Relaxed structures from a DFT study of randomly placed Ge atoms on Si sites in CoSi (P213); 3.1 per 100 lattice sites, or 6% of the Si sites

They can include metastable forms, forms that only their symmetry keeps from distorting, and reference structures, such as a clean host or a free molecule. Many lattices were held, and may come from another functional. Learned potentials proposed many of the starting structures, and made any amorphous part.

A periodic cell (96 Co, 6 Ge and 90 Si atoms), relaxed in PBEsol with the lattice free:
192
Lattice="0.0034 -8.7944 -8.7936 -0.0028 -8.7911 8.7903 -13.1912 0.0005 0.0047" pbc="T T T"
Co -3.711 -8.175 -8.158
Si -10.298 -8.103 -7.288
Ge -5.904 -8.092 -7.275
Si -1.479 -8.124 -7.285
Co -11.621 -9.427 -5.981
Co -2.838 -9.437 -5.953
Co -7.249 -9.455 -5.939
Si -12.484 -7.293 -5.901
Si -8.119 -7.285 -5.885
Si -3.704 -7.293 -5.891
Co -10.334 -11.655 -5.053
Si -9.467 -9.489 -5.097
Si -5.09 -9.507 -5.066
Si -0.697 -9.476 -5.094
Co -1.54 -7.25 -5.051
Si -9.484 -5.088 -5.084
Si -0.664 -5.098 -5.083
Co -5.96 -11.644 -5.03
Co -1.549 -11.631 -5.039
Co -10.35 -7.238 -5.029
Co -5.965 -7.223 -4.995
Co -12.556 -12.58 -3.762
Co -8.149 -12.558 -3.758
Co -3.758 -12.552 -3.76
Co -3.774 -8.184 -3.751
Co -12.558 -8.123 -3.752
Co -12.549 -3.756 -3.752
Co -8.16 -3.758 -3.754
Ge -11.679 -10.3 -3.703
Si -7.283 -10.307 -3.703
Si -2.888 -10.308 -3.706
Co -8.16 -8.159 -3.747
Si -11.673 -5.899 -3.703
Si -7.297 -5.904 -3.695
Ge -2.894 -5.903 -3.689
Si -10.282 -12.515 -2.89
Si -5.905 -12.5 -2.89
Si -1.502 -12.499 -2.901
Si -10.295 -8.087 -2.871
Si -5.911 -8.107 -2.876
Si -1.498 -8.112 -2.883
Si -10.305 -3.707 -2.886
Si -5.921 -3.708 -2.882
Si -1.498 -3.691 -2.868
Co -9.405 -10.355 -2.824
Co -5.039 -10.356 -2.832
Co -0.665 -10.349 -2.826
Co -9.434 -5.951 -2.833
Co -5.073 -5.955 -2.808
Co -0.611 -5.955 -2.82
Co -11.62 -13.829 -1.571
Co -7.245 -13.822 -1.571
Co -2.826 -13.812 -1.592
Co -7.236 -9.43 -1.555
Co -2.845 -9.422 -1.561
Co -11.629 -5.032 -1.553
Si -12.504 -11.683 -1.499
Si -8.103 -11.682 -1.507
Si -3.708 -11.675 -1.517
Co -11.628 -9.413 -1.524
Si -12.497 -7.278 -1.497
Si -8.107 -7.285 -1.502
Si -3.724 -7.288 -1.486
Co -7.248 -5.039 -1.549
Co -2.835 -5.024 -1.519
Si -12.497 -2.889 -1.503
Si -8.117 -2.894 -1.507
Si -3.702 -2.898 -1.513
Co -5.965 -15.979 -0.672
Co -1.526 -16.037 -0.664
Si -9.481 -13.878 -0.694
Si -5.104 -13.854 -0.706
Si -0.655 -13.88 -0.728
Co -1.561 -11.613 -0.671
Si -9.48 -9.481 -0.686
Si -5.092 -9.48 -0.687
Si -0.692 -9.472 -0.688
Si -9.488 -5.089 -0.686
Si -5.096 -5.089 -0.676
Si -0.688 -5.086 -0.684
Si -9.492 -0.695 -0.691
Si -0.676 -0.693 -0.693
Co -10.351 -16.024 -0.646
Co -10.351 -11.628 -0.647
Co -5.967 -11.619 -0.644
Co -10.35 -7.231 -0.632
Co -5.965 -7.237 -0.629
Co -1.563 -7.232 -0.639
Co -5.979 -2.872 -0.632
Co -10.354 -2.843 -0.638
Co -1.552 -2.834 -0.633
Co -12.539 -16.953 0.631
Co -8.18 -16.952 0.626
Co -12.512 -12.551 0.627
Co -8.16 -12.542 0.64
Co -3.802 -12.509 0.622
Co -8.157 -8.153 0.644
Co -12.549 -8.143 0.644
Co -3.763 -8.148 0.647
Co -12.551 -3.761 0.64
Co -8.163 -3.769 0.644
Co -3.758 -3.755 0.641
Si -11.667 -14.698 0.685
Si -7.298 -14.675 0.679
Ge -2.893 -14.696 0.685
Si -11.673 -10.294 0.692
Si -7.289 -10.297 0.692
Si -2.897 -10.277 0.677
Si -11.683 -5.906 0.692
Si -7.29 -5.909 0.695
Si -2.89 -5.904 0.696
Si -11.679 -1.514 0.687
Si -7.319 -1.538 0.696
Si -2.868 -1.521 0.708
Si -10.298 -12.496 1.506
Si -5.923 -12.484 1.512
Ge -1.493 -12.474 1.511
Si -10.301 -8.102 1.511
Si -5.91 -8.103 1.513
Si -1.51 -8.096 1.509
Si -10.304 -3.715 1.508
Si -5.91 -3.719 1.515
Si -1.507 -3.712 1.509
Co -0.589 -14.774 1.562
Co -9.431 -14.749 1.557
Co -5.058 -14.705 1.581
Co -9.434 -10.349 1.559
Co -5.044 -10.343 1.561
Co -0.617 -10.308 1.559
Co -9.435 -5.959 1.56
Co -5.038 -5.956 1.563
Co -0.64 -5.956 1.557
Co -9.441 -1.568 1.558
Co -5.027 -1.604 1.594
Co -0.628 -1.566 1.561
Co -11.624 -13.82 2.838
Co -7.251 -13.826 2.841
Co -11.626 -9.426 2.841
Co -7.24 -9.431 2.837
Co -2.838 -9.431 2.835
Co -11.631 -5.046 2.836
Co -7.237 -5.043 2.838
Co -2.837 -5.039 2.838
Co -2.849 -13.806 2.863
Si -12.481 -11.662 2.898
Si -8.113 -11.678 2.889
Si -3.727 -11.664 2.905
Si -12.5 -7.284 2.889
Si -8.106 -7.285 2.887
Si -3.709 -7.285 2.889
Si -12.499 -2.908 2.875
Si -8.107 -2.899 2.89
Si -3.701 -2.899 2.897
Si -5.116 -13.861 3.716
Si -9.484 -9.482 3.705
Si -5.093 -9.477 3.703
Si -0.688 -9.478 3.706
Si -9.482 -5.092 3.703
Si -5.088 -5.089 3.708
Si -0.691 -5.092 3.7
Co -10.349 -11.628 3.76
Co -5.975 -11.625 3.757
Co -1.558 -11.614 3.791
Co -10.352 -7.236 3.756
Co -5.958 -7.231 3.752
Co -1.56 -7.236 3.753
Co -3.782 -12.514 5.042
Co -12.546 -8.152 5.032
Co -3.761 -8.152 5.033
Co -8.162 -8.15 5.031
Si -11.68 -10.298 5.086
Si -7.299 -10.299 5.082
Si -2.891 -10.293 5.085
Si -11.678 -5.911 5.082
Si -7.288 -5.906 5.083
Si -2.887 -5.905 5.077
Co -5.047 -10.365 5.918
Si -10.304 -8.104 5.902
Si -5.923 -8.094 5.884
Si -1.497 -8.102 5.895
Co -0.633 -5.959 5.94
Co -9.44 -10.353 5.95
Co -0.627 -10.349 5.952
Co -9.433 -5.958 5.951
Co -5.035 -5.95 5.952
Co -11.629 -9.434 7.232
Co -7.273 -9.431 7.219
Co -2.803 -9.435 7.214
Si -12.493 -7.287 7.278
Si -8.112 -7.281 7.281
Si -3.687 -7.281 7.257
Ge -5.088 -9.494 8.084

A periodic cell (96 Co, 6 Ge and 90 Si atoms), relaxed in PBEsol with the lattice free:
192
Lattice="4.3956 -8.7941 4.3985 13.1914 4.3987 -0.0012 0.0003 4.3941 13.189" pbc="T T T"
Co 5.034 0.64 0.626
Si 10.3 2.891 0.69
Co 3.755 -1.567 1.546
Si 2.888 0.686 1.501
Si 7.274 0.698 1.485
Si 11.686 0.693 1.508
Co 8.154 2.838 1.556
Co 12.554 2.836 1.554
Co 1.567 -0.644 2.831
Co 5.927 -0.638 2.805
Co 10.384 -0.633 2.822
Co 14.75 -0.639 2.836
Co 10.36 3.76 2.834
Si 5.077 -2.896 2.877
Si 9.495 -2.901 2.864
Si 5.092 1.512 2.878
Si 9.5 1.526 2.881
Si 13.883 1.507 2.884
Si 3.698 -5.091 3.704
Si 8.115 -5.093 3.688
Co 7.216 -2.855 3.717
Co 11.634 -2.832 3.75
Si 3.718 -0.698 3.683
Ge 8.104 -0.687 3.694
Si 12.506 -0.69 3.704
Co 2.841 1.571 3.72
Si 8.099 3.712 3.694
Si 12.511 3.699 3.685
Co 2.835 -2.836 3.754
Co 16.023 -2.836 3.76
Co 7.228 1.592 3.751
Co 11.638 1.564 3.757
Co 5.03 -8.153 5.04
Co 5.004 -3.769 5.02
Co 9.467 -3.753 5.009
Co 13.827 -3.757 5.034
Co 0.648 0.629 5
Co 5.075 0.639 5.012
Co 13.829 0.632 5.03
Co 9.453 0.658 5.049
Si 5.889 -5.919 5.083
Si 10.304 -5.903 5.08
Si 1.497 -1.53 5.082
Si 5.886 -1.51 5.075
Si 10.325 -1.505 5.096
Si 14.698 -1.509 5.084
Si 5.914 2.899 5.083
Si 10.29 2.875 5.084
Si 2.88 -3.713 5.904
Ge 7.29 -3.702 5.9
Si 11.685 -3.705 5.899
Si 16.074 -3.705 5.902
Ge 2.902 0.686 5.898
Si 7.288 0.708 5.918
Si 11.684 0.687 5.906
Ge 11.693 5.081 5.898
Co 3.75 -5.957 5.953
Co 8.168 -5.978 5.952
Co 3.767 -1.594 5.959
Co 12.555 -1.558 5.955
Co 8.177 -1.535 5.984
Co 8.151 2.845 5.963
Co 12.563 2.803 5.957
Co 3.784 2.867 5.954
Co 5.937 -5.048 7.245
Co 10.348 -5.025 7.224
Co 5.956 -0.642 7.227
Co 10.359 -0.632 7.24
Co 14.746 -0.633 7.227
Co 5.966 3.766 7.237
Si 5.084 -7.286 7.276
Si 5.073 -2.89 7.302
Si 9.501 -2.874 7.29
Si 13.877 -2.885 7.276
Co 1.542 -0.663 7.251
Si 0.694 1.505 7.295
Si 5.107 1.517 7.289
Si 9.483 1.506 7.291
Si 13.88 1.503 7.291
Co 10.352 3.708 7.258
Si 3.705 -5.085 8.101
Si 8.108 -5.094 8.111
Co 11.63 -2.83 8.147
Co 16.02 -2.817 8.123
Si 3.711 -0.709 8.118
Si 8.102 -0.686 8.112
Si 12.5 -0.686 8.102
Si 3.725 3.709 8.094
Si 8.099 3.689 8.123
Si 12.504 3.68 8.125
Co 2.834 -2.844 8.162
Co 7.229 -2.825 8.184
Co 2.861 1.55 8.171
Co 11.632 1.549 8.164
Co 7.235 1.555 8.162
Co 11.662 5.972 8.206
Co 5.032 -3.752 9.436
Co 9.433 -3.751 9.427
Co 13.799 -3.769 9.394
Co 5.042 0.632 9.431
Co 9.429 0.638 9.436
Co 13.826 0.647 9.435
Co 13.818 5.005 9.443
Si 5.903 -5.891 9.468
Si 5.905 -1.507 9.489
Si 10.3 -1.503 9.482
Si 14.694 -1.478 9.459
Ge 1.505 2.894 9.496
Si 5.911 2.887 9.487
Si 10.3 2.876 9.495
Si 14.699 2.88 9.491
Co 9.429 5.016 9.474
Si 7.29 -3.702 10.305
Si 11.663 -3.704 10.287
Co 12.534 -1.543 10.337
Si 2.905 0.671 10.312
Si 7.284 0.685 10.306
Si 11.678 0.688 10.304
Si 16.08 0.696 10.305
Si 7.281 5.086 10.306
Si 11.682 5.08 10.32
Co 3.76 -1.565 10.361
Co 8.157 -1.559 10.358
Co 16.965 -1.53 10.359
Co 3.79 2.832 10.368
Co 8.15 2.83 10.361
Co 12.548 2.829 10.367
Co 12.525 7.238 10.385
Co 5.965 -5.026 11.606
Co 5.955 -0.643 11.633
Co 10.347 -0.638 11.631
Co 14.755 -0.613 11.627
Co 5.96 3.758 11.632
Co 10.353 3.751 11.639
Co 14.749 3.758 11.633
Si 5.088 -2.887 11.685
Si 9.478 -2.888 11.684
Ge 13.87 -2.891 11.703
Si 5.089 1.501 11.683
Si 9.481 1.505 11.683
Si 13.878 1.512 11.686
Co 1.56 3.776 11.668
Si 9.481 5.904 11.688
Si 13.869 5.898 11.703
Si 3.704 -0.693 12.504
Si 8.101 -0.695 12.5
Si 12.482 -0.675 12.504
Si 16.883 -0.671 12.501
Co 2.835 1.554 12.549
Co 7.231 1.55 12.547
Si 3.709 3.702 12.5
Si 8.104 3.704 12.497
Si 12.499 3.704 12.506
Co 7.235 5.958 12.543
Si 12.495 8.106 12.511
Co 7.234 -2.843 12.557
Co 11.598 -2.836 12.568
Co 11.628 1.56 12.553
Co 16.023 1.567 12.556
Co 11.625 5.951 12.56
Co 9.428 -3.763 13.834
Co 5.018 -3.726 13.832
Co 5.033 0.632 13.824
Co 9.435 0.633 13.822
Co 13.829 0.636 13.828
Co 9.43 5.035 13.83
Co 13.829 5.031 13.833
Si 5.903 -1.51 13.88
Si 10.298 -1.509 13.881
Si 14.704 -1.5 13.906
Si 1.509 2.883 13.881
Si 5.902 2.882 13.866
Si 10.305 2.888 13.876
Si 14.697 2.888 13.881
Si 7.29 -3.693 14.715
Co 8.156 -1.56 14.745
Co 12.553 -1.561 14.748
Si 2.886 0.684 14.696
Si 7.282 0.68 14.687
Si 11.684 0.688 14.696
Si 16.072 0.695 14.706
Co 8.157 2.82 14.709
Co 12.556 2.831 14.747
Co 3.753 -1.561 14.752
Co 5.954 -0.647 16.025
Co 10.361 -0.647 16.019
Co 14.745 -0.635 16.04
Si 5.082 -2.885 16.084
Si 9.484 -2.89 16.076
Si 13.879 1.508 16.078
Si 12.501 -0.691 16.895
Co 7.237 -2.833 16.953

A periodic cell (96 Co, 6 Ge and 90 Si atoms), relaxed in PBEsol with the lattice free:
192
Lattice="-0.003 -8.7967 -8.7966 -0.0068 -8.7994 8.7992 -13.2012 -4.4063 0.0034" pbc="T T T"
Co -12.54 -12.565 -8.183
Si -2.901 -10.318 -8.114
Si -10.332 -12.512 -7.302
Ge -1.508 -8.104 -7.295
Co -9.431 -10.395 -7.231
Co -0.635 -10.391 -7.24
Co -5.029 -10.331 -7.24
Co -11.685 -13.841 -5.974
Co -7.241 -9.437 -5.955
Co -7.236 -13.858 -5.944
Si -12.506 -11.681 -5.895
Si -8.113 -11.68 -5.887
Si -3.699 -11.681 -5.899
Co -2.849 -9.454 -5.942
Si -3.72 -7.283 -5.897
Ge -9.51 -13.902 -5.086
Si -5.091 -13.908 -5.068
Si -9.497 -9.505 -5.073
Si -5.082 -9.495 -5.099
Si -0.694 -9.506 -5.073
Co -5.961 -7.217 -5.068
Co -10.379 -11.621 -5.023
Co -5.966 -11.629 -5.005
Co -1.562 -11.645 -5.031
Co -1.562 -7.225 -5.012
Co -12.574 -16.972 -3.751
Co -12.566 -12.57 -3.754
Co -3.765 -12.57 -3.763
Co -8.198 -8.16 -3.773
Co -3.734 -8.16 -3.765
Si -11.714 -14.728 -3.697
Si -7.287 -14.718 -3.688
Si -2.894 -14.711 -3.706
Co -8.158 -12.552 -3.73
Si -11.701 -10.31 -3.698
Si -7.314 -10.322 -3.702
Si -2.89 -10.314 -3.705
Co -12.568 -8.163 -3.749
Si -2.885 -5.9 -3.707
Si -10.319 -16.914 -2.885
Si -10.323 -12.5 -2.866
Si -5.916 -12.52 -2.88
Si -1.517 -12.51 -2.887
Co -5.028 -10.403 -2.858
Si -10.32 -8.112 -2.88
Ge -5.92 -8.1 -2.899
Si -1.503 -8.107 -2.884
Si -1.508 -3.706 -2.889
Co -9.446 -14.772 -2.807
Co -5.043 -14.764 -2.831
Co -0.644 -14.755 -2.841
Co -9.456 -10.365 -2.829
Co -0.646 -10.366 -2.832
Co -0.638 -5.958 -2.832
Co -5.022 -5.93 -2.839
Co -11.645 -18.241 -1.557
Co -7.247 -18.237 -1.569
Co -11.649 -13.84 -1.56
Co -7.247 -13.844 -1.552
Co -2.846 -13.838 -1.565
Co -7.297 -9.455 -1.551
Co -11.645 -9.444 -1.553
Co -2.816 -9.433 -1.566
Co -7.24 -5.04 -1.561
Co -2.827 -5.031 -1.561
Si -12.521 -16.095 -1.506
Si -8.113 -16.091 -1.508
Si -3.717 -16.089 -1.511
Si -12.516 -11.694 -1.502
Si -8.124 -11.696 -1.499
Si -3.708 -11.709 -1.514
Si -12.514 -7.296 -1.508
Si -8.131 -7.288 -1.49
Si -3.678 -7.263 -1.503
Si -3.704 -2.885 -1.517
Si -9.488 -18.294 -0.705
Si -5.1 -18.284 -0.696
Co -10.374 -16.025 -0.664
Co -1.568 -16.018 -0.673
Si -9.499 -13.887 -0.683
Si -5.095 -13.893 -0.685
Si -0.699 -13.883 -0.697
Si -9.506 -9.498 -0.68
Ge -5.098 -9.506 -0.675
Si -0.691 -9.489 -0.686
Si -9.499 -5.097 -0.695
Si -5.078 -5.089 -0.703
Si -0.689 -5.089 -0.688
Co -5.962 -2.823 -0.673
Co -5.967 -16.033 -0.641
Co -5.984 -11.677 -0.628
Co -10.372 -11.642 -0.627
Co -1.571 -11.632 -0.637
Co -10.371 -7.249 -0.636
Co -5.975 -7.199 -0.603
Co -1.55 -7.234 -0.633
Co -1.556 -2.835 -0.643
Co -12.595 -16.962 0.631
Co -8.139 -16.959 0.625
Co -3.792 -16.957 0.626
Co -12.569 -12.562 0.646
Co -8.172 -12.564 0.648
Co -3.768 -12.552 0.642
Co -12.566 -8.173 0.638
Co -8.168 -8.174 0.647
Co -8.194 -3.77 0.629
Co -3.729 -3.763 0.62
Si -11.711 -19.121 0.689
Si -7.304 -19.096 0.681
Si -11.703 -14.696 0.684
Si -7.291 -14.706 0.693
Si -2.902 -14.69 0.679
Si -11.699 -10.317 0.696
Si -7.316 -10.329 0.704
Si -2.878 -10.31 0.711
Co -3.743 -8.144 0.656
Si -11.699 -5.923 0.684
Si -7.313 -5.922 0.697
Si -2.884 -5.91 0.696
Ge -10.314 -16.907 1.51
Si -5.918 -16.904 1.51
Si -10.319 -12.51 1.519
Si -5.914 -12.511 1.518
Si -1.519 -12.503 1.513
Si -10.321 -8.126 1.511
Si -5.914 -8.103 1.533
Si -1.51 -8.107 1.516
Co -9.453 -5.99 1.533
Ge -5.905 -3.708 1.505
Si -1.51 -3.718 1.508
Co -5.04 -14.756 1.56
Co -9.431 -14.729 1.567
Co -0.637 -14.727 1.562
Co -9.453 -10.367 1.571
Co -5.04 -10.374 1.598
Co -0.64 -10.36 1.565
Co -5.022 -5.987 1.572
Co -0.641 -5.961 1.564
Co -11.648 -13.845 2.841
Co -7.244 -13.83 2.841
Co -2.844 -13.837 2.838
Co -11.65 -9.452 2.842
Co -7.242 -9.449 2.841
Co -2.838 -9.438 2.847
Co -2.842 -5.038 2.842
Co -11.665 -18.252 2.861
Si -12.534 -16.09 2.911
Si -8.106 -16.076 2.896
Si -12.516 -11.696 2.895
Si -8.119 -11.692 2.896
Si -3.712 -11.691 2.898
Si -12.52 -7.308 2.893
Si -8.114 -7.314 2.886
Si -3.706 -7.294 2.898
Si -9.5 -13.889 3.715
Si -5.094 -13.881 3.708
Si -0.7 -13.886 3.716
Si -9.499 -9.5 3.714
Si -5.095 -9.492 3.719
Si -0.695 -9.488 3.711
Si -0.696 -5.094 3.709
Co -10.377 -16.026 3.792
Co -10.37 -11.644 3.765
Co -5.97 -11.64 3.768
Co -1.569 -11.636 3.764
Co -10.387 -7.281 3.766
Co -5.967 -7.247 3.77
Co -1.562 -7.239 3.763
Co -12.568 -12.565 5.04
Co -8.172 -12.557 5.04
Co -3.763 -12.556 5.039
Co -8.169 -8.165 5.038
Co -3.765 -8.162 5.04
Si -11.702 -14.71 5.095
Si -7.305 -14.69 5.081
Si -11.696 -10.316 5.092
Si -7.298 -10.311 5.089
Si -2.894 -10.307 5.091
Si -10.317 -12.513 5.91
Si -5.916 -12.506 5.908
Si -5.913 -8.113 5.911
Si -1.514 -8.109 5.905
Co -9.445 -14.764 5.965
Co -9.446 -10.366 5.956
Co -5.042 -10.358 5.958
Co -0.646 -10.36 5.954
Co -11.643 -13.846 7.232
Co -2.84 -9.437 7.237
Si -12.512 -11.693 7.28
Si -8.12 -11.693 7.287
Si -0.685 -9.495 8.087
Co -10.368 -11.634 8.151
